Relaxed point defects in NiCuAl2 (Fm-3m)

Each is one defect in a periodic cell, named by the atoms that it adds and removes. Nearby atoms may have rearranged, and its site needn't be the most stable one. Unless it was free, the lattice is the bulk crystal's, which may come from another functional.

One interstitial H atom (Al16Cu8HNi8), relaxed in r2SCAN with the lattice free:
33
Lattice="-5.8338 0 5.8204 0 5.8204 5.8204 0 5.8204 -5.8204" pbc="T T T"
Al -1.43 4.417 -1.435
Al -1.489 7.299 -1.436
Cu -2.915 5.858 0.006
Al -1.489 1.479 1.447
Al -1.489 4.416 1.447
Al -4.374 7.293 1.441
Al -1.43 7.299 1.447
Al -1.43 10.238 1.447
Al -4.375 4.402 1.462
Ni -5.816 2.948 2.916
Cu -2.921 2.948 2.916
Ni -0.168 2.948 2.916
Cu -5.828 5.879 2.916
Ni -2.934 5.895 2.916
H -4.476 8.768 2.916
Cu -2.737 8.768 2.916
Al -4.375 1.493 4.371
Al -4.375 4.402 4.371
Al -1.489 4.416 4.385
Al -4.374 7.293 4.392
Al -1.43 7.299 4.386
Al -4.374 10.244 4.392
Ni -5.833 0.038 5.826
Cu -5.828 2.948 5.847
Ni -5.833 5.858 5.826
Cu -2.915 5.858 5.826
Cu -5.828 8.768 5.806
Ni -2.934 8.768 5.79
Ni -2.934 2.948 5.863
Al -4.374 4.423 7.261
Al -4.375 7.314 7.282
Cu -5.828 5.837 8.737
Ni -2.934 5.821 8.737
